Relaxed point defects in TlCuPS3 (P21/c)

Each is one defect in a periodic cell, named by the atoms that it adds and removes. Nearby atoms may have rearranged, and its site needn't be the most stable one. Unless it was free, the lattice is the bulk crystal's, which may come from another functional.

S in place of one Cu atom (Cu7P8S25Tl8, charge -1), loosely relaxed in r2SCAN:
48
Lattice="-7.2814 0 8.4773 7.8951 0 8.3467 -7.5883 8.644 0.0653" pbc="T T T"
Tl -3.088 4.462 2.126
Tl -0.464 0.134 2.176
Cu -5.049 7.198 2.492
P -7.473 5.222 3.736
S -1.311 2.542 4.011
S -5.782 6.224 4.281
S -9.131 6.203 4.403
P 0.308 3.546 4.64
S -2.627 0.661 5.547
S -3.725 8.396 5.883
S -11.592 7.931 6.206
Tl -3.445 3.383 6.279
Cu -1.157 5.767 6.333
Tl -7.185 8.54 6.335
S 0.32 4.098 6.592
Cu -8.696 5.687 6.568
S -7.233 3.995 6.822
P -3.569 7.76 7.779
S 5.804 1.992 8.224
S -1.834 6.724 8.205
P -11.117 7.619 8.164
S -9.281 6.761 8.419
S 2.443 2.043 8.521
S -5.178 6.784 8.526
S -5.197 1.849 8.627
S -1.852 2.058 8.773
P 4.164 0.99 8.916
S -12.678 6.537 8.865
P -3.455 0.94 9.212
S -7.21 4.766 10.055
S 0.263 4.608 10.166
Cu 1.705 2.885 10.418
Cu -5.774 3.07 10.362
Tl -2.939 4.596 10.437
Tl -0.121 0.322 10.619
Cu -4.694 7.404 10.625
S 4.355 0.431 10.839
S -3.35 0.254 11.106
P -7.109 5.425 11.958
S -5.268 2.615 12.525
S -5.458 6.496 12.458
S 2.078 2.296 12.564
S -8.791 6.356 12.652
S -1.259 2.384 12.768
P 0.485 3.36 13.275
Cu -1.934 1.391 14.59
Tl -6.819 8.457 14.746
Tl -3.726 4.177 14.826

S in place of one Cu atom (Cu7P8S25Tl8, charge -3), loosely relaxed in r2SCAN:
48
Lattice="-7.2814 0 8.4773 7.8951 0 8.3467 -7.5883 8.644 0.0653" pbc="T T T"
S -5.835 6.756 0.296
Tl -0.071 0.472 2.14
Tl -3.361 4.694 2.26
Cu -5.154 7.403 2.302
P -7.45 5.259 3.748
S -1.567 2.683 3.868
S -5.628 2.407 4.249
S -5.783 6.358 4.161
P 0.098 3.548 4.507
S -9.116 6.178 4.464
S -11.463 8.012 5.875
S -3.668 8.483 5.957
S -2.452 0.719 6.114
Cu -1.157 5.761 6.347
S 0.245 4.001 6.483
Tl -7.235 8.238 6.487
Tl -3.276 3.503 6.576
Cu -8.711 5.557 6.597
S -7.093 4.05 6.847
P -11.603 6.449 7.389
P -3.464 7.771 7.829
S -1.719 6.767 8.228
S -9.749 6.446 8.305
S 5.828 2.026 8.361
S -5.057 6.732 8.539
S -5.134 2.027 8.557
S 2.477 1.958 8.635
P -3.368 0.861 9.026
P 4.231 0.952 9.05
S -1.864 2.341 9.005
S -7.328 4.978 10.017
Cu -5.885 3.264 10.18
S 0.235 4.553 10.227
Cu 1.761 2.918 10.464
Tl -2.987 4.531 10.549
Tl -0.349 0.369 10.665
Cu -4.666 7.308 10.66
S 4.42 0.29 10.931
S -3.434 0.407 11.088
P -7.195 5.502 11.956
S -5.549 2.52 12.313
S -5.519 6.501 12.504
S -8.856 6.433 12.7
S -1.074 2.355 12.854
P 0.649 3.411 13.306
Tl -3.8 3.678 14.644
Cu -1.835 1.451 14.697
Tl 1.134 0.076 14.97

S in place of one Cu atom (Cu7P8S25Tl8, charge +2, atomic moments summing to 0.8 μB), loosely relaxed in r2SCAN:
48
Lattice="-7.2814 0 8.4773 7.8951 0 8.3467 -7.5883 8.644 0.0653" pbc="T T T"
Tl -3.119 4.475 2.032
Tl -0.419 0.025 2.075
Cu -5.124 7.056 2.054
P -7.491 5.194 3.61
S -1.52 2.343 3.993
S -5.734 6.183 3.994
S -9.098 6.268 4.279
S -1.525 6.266 4.273
P 0.137 3.331 4.645
S -3.619 8.326 5.938
S -3.421 0.257 6.068
Tl -4.245 4.304 6.293
Tl -6.737 8.462 6.272
Cu -1.262 5.59 6.398
Cu -8.681 5.8 6.438
S -1.939 1.852 6.535
S 0.001 3.763 6.651
S -7.307 4.05 6.772
P -3.493 7.68 7.844
P -10.956 7.846 7.918
S 5.766 1.921 8.322
S -1.772 6.644 8.278
S -12.619 6.745 8.295
S -9.224 6.865 8.286
S 2.392 1.895 8.544
S -5.136 6.674 8.522
S -5.172 1.964 8.648
S -1.799 1.937 8.783
P 4.133 0.897 9.009
P -3.541 0.915 9.238
S 0.28 4.521 10.06
S -7.256 4.718 10.144
Cu 1.686 2.792 10.428
Cu -5.842 3.003 10.458
Tl -2.981 4.612 10.535
Tl -0.047 0.113 10.736
Cu -4.763 7.188 10.684
S 4.282 0.24 10.904
S -3.437 0.136 11.066
P -7.139 5.297 12.074
S 2.068 2.301 12.591
S -5.441 2.382 12.588
S -5.432 6.302 12.604
S -1.299 2.367 12.765
P 0.447 3.361 13.223
Cu -1.878 1.391 14.648
Tl -3.711 3.98 14.828
Tl -6.79 8.463 14.765

S in place of one Cu atom (Cu7P8S25Tl8, charge -2, atomic moments summing to 0.6 μB), loosely relaxed in r2SCAN:
48
Lattice="-7.2814 0 8.4773 7.8951 0 8.3467 -7.5883 8.644 0.0653" pbc="T T T"
S -5.862 6.805 0.198
Tl -0.115 0.418 2.145
Tl -3.289 4.527 2.206
Cu -5.152 7.378 2.225
P -7.393 5.291 3.731
S -1.563 2.525 4.029
S -5.691 6.347 4.117
S -5.639 2.409 4.277
S -9.027 6.286 4.441
P 0.103 3.475 4.566
P -7.249 3.449 4.965
S -11.484 8.106 5.909
S -3.643 8.483 5.941
Cu -1.142 5.747 6.35
Tl -7.022 8.258 6.42
Tl -3.39 3.685 6.504
S 0.283 4.005 6.517
S -2.582 0.763 6.619
Cu -8.709 5.63 6.575
S -7.107 4.103 6.849
P -11.638 6.413 7.315
P -3.465 7.762 7.812
S -1.728 6.753 8.225
S -9.821 6.417 8.295
S 5.822 2.002 8.375
S -5.137 2.073 8.5
S -5.078 6.721 8.491
S 2.457 1.93 8.644
P 4.215 0.932 9.047
P -3.345 1.08 8.991
S -1.825 2.464 9.016
S -7.36 4.874 10.034
Cu -5.902 3.174 10.215
S 0.285 4.577 10.218
Cu 1.781 2.909 10.483
Tl -2.956 4.694 10.6
Cu -4.706 7.274 10.632
Tl -0.323 0.383 10.684
S 4.389 0.246 10.924
S -3.393 0.354 10.953
P -7.224 5.419 11.968
S -5.54 2.471 12.334
S -5.549 6.46 12.48
S -8.881 6.361 12.696
S -1.086 2.415 12.846
Tl -3.811 3.619 14.648
Cu -1.816 1.465 14.687
Tl 1.032 0.022 14.881

S in place of one P atom (Cu8P7S25Tl8, charge +1), relaxed in r2SCAN:
48
Lattice="-7.2814 0 8.4773 7.8951 0 8.3467 -7.5883 8.644 0.0653" pbc="T T T"
Tl -3.342 4.581 2.012
Tl -0.47 0.082 2.113
Cu -5.061 7.214 2.242
P -7.453 5.246 3.652
S -5.709 6.238 4.102
S -9.071 6.297 4.318
S -1.513 6.281 4.304
S -1.534 2.379 4.387
P 0.2 3.274 4.907
S -3.606 8.331 5.907
S -11.277 8.373 5.982
Cu -2.25 1.433 6.239
Tl -6.802 8.357 6.307
Tl -4.126 4.118 6.419
Cu -1.099 5.753 6.419
Cu -8.686 5.772 6.472
S 0.371 4.076 6.722
S -7.25 4.073 6.793
P -3.487 7.703 7.819
P -11.121 7.717 7.885
S 5.774 1.957 8.318
S -9.39 6.711 8.332
S -1.761 6.694 8.293
S -1.849 1.966 8.384
S 2.417 1.932 8.547
S -5.129 6.68 8.489
S -5.214 1.932 8.606
S -12.743 6.677 8.572
P 4.145 0.919 8.989
P -3.476 0.929 9.062
S 0.292 4.578 10.099
S -7.335 4.593 10.193
Cu 1.719 2.869 10.414
Cu -5.935 2.879 10.45
Tl -2.822 4.51 10.476
Tl -0.157 0.263 10.569
Cu -4.741 7.199 10.645
S 4.296 0.249 10.887
S -3.328 0.287 10.964
S -7.182 5.25 12.077
S -5.465 6.328 12.488
S -5.457 2.387 12.6
S 2.115 2.351 12.571
S -1.247 2.409 12.789
P 0.496 3.4 13.239
Cu -1.893 1.419 14.643
Tl -6.514 8.59 14.806
Tl -3.675 4.086 14.853

S in place of one P atom (Cu8P7S25Tl8, charge +3), loosely relaxed in r2SCAN:
48
Lattice="-7.2814 0 8.4773 7.8951 0 8.3467 -7.5883 8.644 0.0653" pbc="T T T"
Tl -3.674 4.741 1.965
Tl -0.362 0.03 2.072
Cu -5.147 7.337 2.217
P -7.447 5.251 3.61
S -5.718 6.259 4.057
S 1.91 2.273 4.154
S -9.083 6.296 4.251
S -1.471 2.34 4.367
S -2.281 6.59 4.88
P 0.277 3.023 4.998
S -3.257 8.115 5.858
S -11.301 8.433 5.96
Cu -2.292 1.497 6.219
Tl -6.956 8.176 6.275
Tl -4.154 4.019 6.398
Cu -8.75 5.792 6.438
Cu -1.145 5.624 6.484
S 0.505 4.207 6.556
S -7.272 4.122 6.77
P -3.352 7.582 7.943
P -11.134 7.785 7.874
S 5.872 1.911 8.293
S -9.408 6.772 8.303
S -1.913 2.07 8.353
S -5.086 6.64 8.429
S -1.669 6.592 8.436
S 2.502 1.908 8.46
S -12.774 6.752 8.528
S -5.266 2.005 8.693
P 4.218 0.918 8.947
P -3.518 0.995 9.061
S 0.331 4.539 10.065
S -7.435 4.535 10.218
Tl -0.184 0.626 10.42
Cu 1.807 2.859 10.361
Tl -2.834 4.454 10.528
Cu -5.935 3.005 10.568
Cu -4.762 7.3 10.561
S -3.308 0.323 10.942
S 4.321 0.278 10.869
S -7.207 6.166 11.329
S -5.525 6.369 12.39
S 2.115 2.372 12.559
S -1.246 2.432 12.786
P 0.5 3.432 13.224
Cu -1.605 1.258 14.622
Tl 1.153 0.004 14.685
Tl -3.341 4.03 14.837

S in place of one P atom (Cu8P7S25Tl8, charge -1), loosely relaxed in r2SCAN:
48
Lattice="-7.2814 0 8.4773 7.8951 0 8.3467 -7.5883 8.644 0.0653" pbc="T T T"
Tl -3.55 4.46 1.905
Tl -0.567 0.36 2.059
Cu -5.005 7.235 2.321
P -7.412 5.289 3.703
S 1.742 2.411 4.233
S -2.051 5.901 4.213
S -5.647 6.236 4.166
S -9.005 6.341 4.398
S -1.574 2.365 4.53
P 0.12 3.447 4.858
S -3.762 8.429 5.901
S -11.084 8.432 6.11
Tl -4.077 4.158 6.343
Cu -1.297 5.838 6.306
Tl -6.878 8.484 6.312
Cu -2.036 1.454 6.453
S 0.343 4.329 6.646
Cu -8.639 5.768 6.558
S -7.242 4.026 6.82
P -3.597 7.785 7.806
P -11.019 7.769 8.007
S 5.654 2.018 8.236
S -1.843 6.811 8.205
S -9.338 6.674 8.45
S 2.264 1.935 8.531
S -5.187 6.729 8.523
S -1.603 1.878 8.594
S -12.691 6.785 8.634
S -5.002 2.019 8.705
P 4.035 1.003 8.951
P -3.328 0.957 9.198
S 0.321 4.686 10.135
S -7.615 4.203 10.168
Cu 1.687 2.924 10.414
Cu -5.945 2.775 10.53
Tl -2.937 4.558 10.469
Tl -0.141 0.051 10.728
Cu -4.556 7.162 10.67
S 4.249 0.407 10.86
S -3.267 0.291 11.095
S -7.472 5.245 11.913
S -4.68 5.91 12.443
S 2.089 2.356 12.561
S -1.265 2.441 12.76
P 0.481 3.404 13.255
Tl -6.139 7.728 14.073
Cu -2.036 1.499 14.581
Tl -3.567 4.378 14.554

S in place of one P atom (Cu8P7S25Tl8, charge -3), loosely relaxed in r2SCAN:
48
Lattice="-7.2814 0 8.4773 7.8951 0 8.3467 -7.5883 8.644 0.0653" pbc="T T T"
Tl -3.303 4.26 2.176
Tl -0.268 0.54 2.346
Cu -5.006 7.29 2.361
P -7.349 5.34 3.769
S -2.044 6.179 4.163
S -5.597 6.3 4.235
S 1.56 2.046 4.391
S -5.737 2.414 4.389
S -1.726 2.358 4.38
S -8.956 6.409 4.375
P 0.063 3.517 4.707
S -3.77 8.573 5.962
S -11.372 8.395 6.061
Cu -2.218 1.333 6.223
Cu -1.312 5.675 6.22
Tl -6.965 8.52 6.337
Tl -3.975 4.086 6.449
Cu -8.704 5.857 6.536
S 0.175 4.065 6.749
S -7.247 4.159 6.908
P -3.52 7.76 7.789
P -11.296 7.767 7.967
S -1.712 6.881 8.066
S -1.693 1.783 8.355
S 5.683 1.969 8.439
S -9.673 6.582 8.363
S -5.083 6.636 8.447
S 2.298 1.835 8.681
S -12.978 6.937 8.73
S -5.009 2.248 8.983
P 4.072 0.878 9.075
P -3.416 0.983 9.161
Tl -2.608 4.489 10.046
S -7.579 4.435 10.128
S 0.479 4.657 10.219
Cu 1.913 2.966 10.553
Cu -4.436 6.874 10.635
Tl -0.049 0.533 10.689
S 4.224 0.159 10.94
Cu -5.576 3.543 10.898
S -3.175 0.289 11.034
S -7.806 6.16 11.218
S -4.499 5.222 12.074
S -1.205 2.52 12.896
P 0.541 3.491 13.364
Tl -6.17 6.936 13.66
Cu -1.995 1.6 14.737
Tl -3.945 3.895 14.652

S in place of one P atom (Cu8P7S25Tl8, charge -5), loosely relaxed in r2SCAN:
48
Lattice="-7.2814 0 8.4773 7.8951 0 8.3467 -7.5883 8.644 0.0653" pbc="T T T"
Tl -0.336 0.216 2.245
Cu -5.05 7.187 2.159
Tl -2.881 4.362 2.507
P -7.428 5.338 3.608
S -5.671 6.281 4.048
S 1.811 2.264 4.202
S -9.039 6.392 4.23
S -1.412 2.212 4.372
P 0.216 3.625 4.66
S -2.394 5.811 4.753
S 3.99 0.012 5.942
S -11.438 8.541 5.97
Tl 0.947 0.007 6.247
Cu -2.294 1.464 6.201
Tl -3.881 4.054 6.385
Cu -8.709 5.925 6.387
Cu -1.16 5.531 6.575
S 0.341 3.888 6.759
S -7.232 4.266 6.793
P -11.265 7.786 7.807
P -3.305 7.768 7.809
S -9.553 6.757 8.218
S -1.485 6.99 8.238
S -1.95 1.969 8.347
S -4.811 6.558 8.328
S -12.87 6.755 8.514
S 2.409 1.869 8.609
S 5.806 1.979 8.556
S -5.326 1.903 8.762
P -3.576 0.932 9.071
P 4.153 0.896 9.111
S -7.286 4.691 9.907
S 0.288 4.603 10.088
Cu 1.779 2.956 10.423
Tl -0.182 0.707 10.466
Cu -5.899 3.089 10.609
S -7.138 6.608 10.712
Cu -4.896 7.07 10.738
Tl -3.244 4.28 10.771
S -3.281 0.227 10.939
S 4.178 0.169 10.967
S 2.088 2.456 12.595
S -4.459 5.792 12.648
S -1.25 2.546 12.937
P 0.509 3.548 13.271
Tl -6.741 7.19 13.545
Cu -1.946 1.752 14.865
Tl -3.842 4.172 14.854

S in place of one P atom (Cu8P7S25Tl8, charge -7), loosely relaxed in r2SCAN:
48
Lattice="-7.2814 0 8.4773 7.8951 0 8.3467 -7.5883 8.644 0.0653" pbc="T T T"
Cu -4.773 7.008 2.217
Tl -0.504 0.166 2.273
Tl -2.425 4.686 2.266
P -7.425 5.414 3.671
S -5.705 6.426 4.119
S 1.78 2.162 4.223
S -5.672 2.592 4.159
S -1.469 2.2 4.336
S -9.057 6.367 4.401
P 0.203 3.593 4.62
P -7.294 3.57 4.917
S -2.333 5.745 4.859
S 3.998 0.03 5.942
S -11.263 8.281 5.965
Cu -2.296 1.362 6.131
Tl 0.816 0.154 6.241
Tl -3.891 4.049 6.426
Cu -8.572 5.747 6.481
S 0.368 3.819 6.74
Cu -1.116 5.484 6.702
S -7.146 4.081 6.861
P -11.017 7.6 7.829
P -3.447 7.772 7.82
S -2.063 1.997 8.241
S -5.077 6.711 8.294
S -9.216 6.781 8.277
S -1.725 6.837 8.37
S -5.375 1.489 8.634
S 5.844 1.928 8.574
S 2.488 2.006 8.561
S -12.54 6.471 8.566
P -3.529 0.787 8.995
P 4.141 0.927 9.086
S -7.133 4.199 9.856
S 0.315 4.823 10.11
Tl -4.123 4.496 10.334
Tl -0.127 1.214 10.432
Cu 1.772 3.111 10.352
Cu -6.047 2.445 10.556
S -3.176 0.203 10.891
Cu -5.096 7.385 10.946
S 4.179 0.217 10.957
S -7.304 7.367 11.019
S -4.704 5.805 12.637
S -1.174 2.575 12.963
Tl -6.904 7.393 13.704
Tl -3.781 4.158 14.627
Cu -1.91 1.762 14.87

S in place of one P atom (Cu8P7S25Tl8, charge +2, atomic moments summing to 0.7 μB), loosely relaxed in r2SCAN:
48
Lattice="-7.2814 0 8.4773 7.8951 0 8.3467 -7.5883 8.644 0.0653" pbc="T T T"
Tl -0.365 0.062 2.04
Tl -3.493 4.718 2.032
Cu -5.106 7.294 2.211
P -7.455 5.252 3.595
S -5.718 6.249 4.05
S 1.883 2.196 4.218
S -9.087 6.298 4.247
S -1.49 2.379 4.366
S -2.236 6.762 4.933
P 0.266 3.076 4.978
S -3.365 8.191 5.917
S -11.29 8.437 5.949
Cu -2.28 1.499 6.221
Tl -6.945 8.186 6.26
Tl -4.139 4.068 6.403
Cu -8.733 5.767 6.419
S 0.511 4.306 6.501
Cu -1.155 5.701 6.52
S -7.258 4.1 6.744
P -11.133 7.777 7.856
P -3.415 7.632 7.985
S 5.871 1.96 8.274
S -9.412 6.734 8.282
S -1.853 2.022 8.359
S 2.503 1.965 8.466
S -1.722 6.636 8.462
S -12.761 6.74 8.527
S -5.119 6.668 8.495
S -5.214 1.988 8.72
P 4.224 0.976 8.962
P -3.475 0.973 9.059
S 0.299 4.566 10.047
S -7.339 4.477 10.053
Cu 1.76 2.881 10.344
Tl -0.135 0.401 10.463
Tl -2.874 4.431 10.53
Cu -5.916 2.921 10.642
Cu -4.627 7.346 10.592
S -3.268 0.28 10.936
S 4.357 0.396 10.889
S -7.365 5.886 11.477
S -5.568 6.36 12.292
S 2.116 2.374 12.521
S -1.242 2.41 12.759
P 0.498 3.419 13.194
Cu -1.731 1.347 14.624
Tl -6.515 8.512 14.63
Tl -3.382 4.065 14.833

S in place of one P atom (Cu8P7S25Tl8, charge -2, atomic moments summing to 0.7 μB), loosely relaxed in r2SCAN:
48
Lattice="-7.2814 0 8.4773 7.8951 0 8.3467 -7.5883 8.644 0.0653" pbc="T T T"
Tl -3.391 4.401 2.06
Tl -0.339 0.309 2.219
Cu -5.033 7.317 2.33
P -7.343 5.318 3.727
S -2.069 6.166 4.131
S -5.603 6.295 4.197
S -1.668 2.319 4.341
S -8.977 6.367 4.317
S -5.76 2.414 4.378
S 1.656 1.85 4.459
P 0.162 3.231 4.681
S -11.371 8.472 6.046
S -3.709 8.495 5.966
Cu -1.266 5.71 6.148
Cu -2.227 1.41 6.232
Tl -6.906 8.314 6.446
Tl -4.042 4.081 6.515
S 0.281 4.135 6.529
Cu -8.76 5.859 6.502
S -7.271 4.186 6.889
P -3.47 7.715 7.801
P -11.317 7.842 7.952
S -1.676 6.792 8.071
S -9.707 6.622 8.331
S -1.726 1.862 8.352
S 5.727 1.936 8.446
S -5.028 6.581 8.475
S 2.355 1.826 8.658
S -13 6.984 8.683
P 4.112 0.852 9.075
S -5.025 2.318 9.086
P -3.441 1.048 9.172
S -7.633 4.495 10.123
Tl -2.61 4.501 10.18
S 0.49 4.633 10.176
Cu 1.911 2.942 10.533
Tl -0.067 0.596 10.672
Cu -4.429 6.856 10.663
S 4.246 0.14 10.951
S -3.154 0.274 11.008
Cu -5.871 3.607 11.235
S -7.824 6.227 11.209
S -4.568 5.292 12.201
S -1.23 2.52 12.906
P 0.522 3.493 13.35
Tl -6.188 7.166 13.643
Cu -1.954 1.546 14.744
Tl -3.771 4.028 14.725

S in place of one P atom (Cu8P7S25Tl8, charge -4, atomic moments summing to 0.7 μB), loosely relaxed in r2SCAN:
48
Lattice="-7.2814 0 8.4773 7.8951 0 8.3467 -7.5883 8.644 0.0653" pbc="T T T"
Tl -0.285 0.742 2.247
Cu -5.051 7.192 2.298
Tl -3.225 4.619 2.392
P -7.467 5.384 3.747
S -5.69 6.303 4.194
S -9.015 6.489 4.41
S 1.592 2.091 4.504
S -1.654 2.395 4.49
S -2.306 6.117 4.715
P 0.112 3.565 4.825
S 3.804 0.042 5.953
S -11.427 8.445 6.067
Tl -3.846 4.117 6.191
Cu -2.219 1.333 6.302
Tl -6.934 8.487 6.356
Cu -8.71 5.808 6.515
Cu -1.207 5.727 6.572
S 0.178 4.009 6.889
S -7.242 4.136 6.861
P -3.46 7.894 7.835
P -11.334 7.714 7.93
S -1.586 7.203 8.222
S -9.75 6.478 8.298
S -1.619 1.617 8.447
S -4.95 6.651 8.429
S 5.549 2.169 8.516
S 2.193 1.891 8.637
S -13.026 6.889 8.675
P 3.98 1.005 9.116
S -4.94 2.059 9.05
P -3.355 0.816 9.21
Tl -2.725 4.508 9.532
S -7.243 4.218 9.961
S 0.294 4.736 10.187
Cu 1.696 3.026 10.448
Tl 0.051 0.291 10.716
Cu -4.358 6.912 10.656
Cu -5.392 3.385 10.937
S -7.824 5.898 10.929
S 4.129 0.28 10.987
S -3.098 0.052 11.053
S -4.246 5.12 11.916
S 2.085 2.469 12.586
S -1.238 2.49 12.904
P 0.488 3.515 13.306
Tl -6.295 6.632 13.303
Tl -3.871 4.046 14.697
Cu -2.042 1.734 14.808

S in place of one P atom (Cu8P7S25Tl8, charge -6, atomic moments summing to 0.7 μB), loosely relaxed in r2SCAN:
48
Lattice="-7.2814 0 8.4773 7.8951 0 8.3467 -7.5883 8.644 0.0653" pbc="T T T"
Cu -4.901 7.071 2.167
Tl -0.411 0.202 2.289
Tl -2.616 4.541 2.342
P -7.448 5.369 3.631
S -5.705 6.345 4.068
S 1.803 2.212 4.221
S -5.743 2.52 4.194
S -9.064 6.374 4.316
S -1.436 2.215 4.378
P 0.217 3.612 4.661
S -2.383 5.76 4.82
S 4.007 0.029 5.942
S -11.344 8.432 5.971
Tl 0.896 0.071 6.226
Cu -2.302 1.447 6.198
Tl -3.903 4.049 6.407
Cu -8.631 5.844 6.435
Cu -1.135 5.51 6.639
S 0.363 3.856 6.764
S -7.184 4.176 6.804
P -11.14 7.688 7.813
P -3.374 7.768 7.811
S -9.382 6.768 8.25
S -2.018 1.999 8.331
S -4.948 6.633 8.291
S -1.609 6.904 8.321
S -12.704 6.594 8.524
S 2.449 1.934 8.582
S 5.834 1.946 8.568
S -5.373 1.654 8.707
P -3.553 0.844 9.047
P 4.149 0.91 9.098
S -7.172 4.432 9.883
S 0.271 4.69 10.095
Cu 1.747 3.013 10.377
Tl -3.764 4.491 10.425
Tl -0.114 0.927 10.482
Cu -5.983 2.749 10.577
S -7.207 6.999 10.84
S -3.222 0.188 10.923
Cu -5.017 7.31 10.926
S 4.194 0.215 10.972
S -4.547 5.8 12.663
S -1.223 2.555 12.942
P 0.543 3.549 13.252
Tl -6.823 7.275 13.606
Tl -3.784 4.157 14.746
Cu -1.919 1.769 14.873
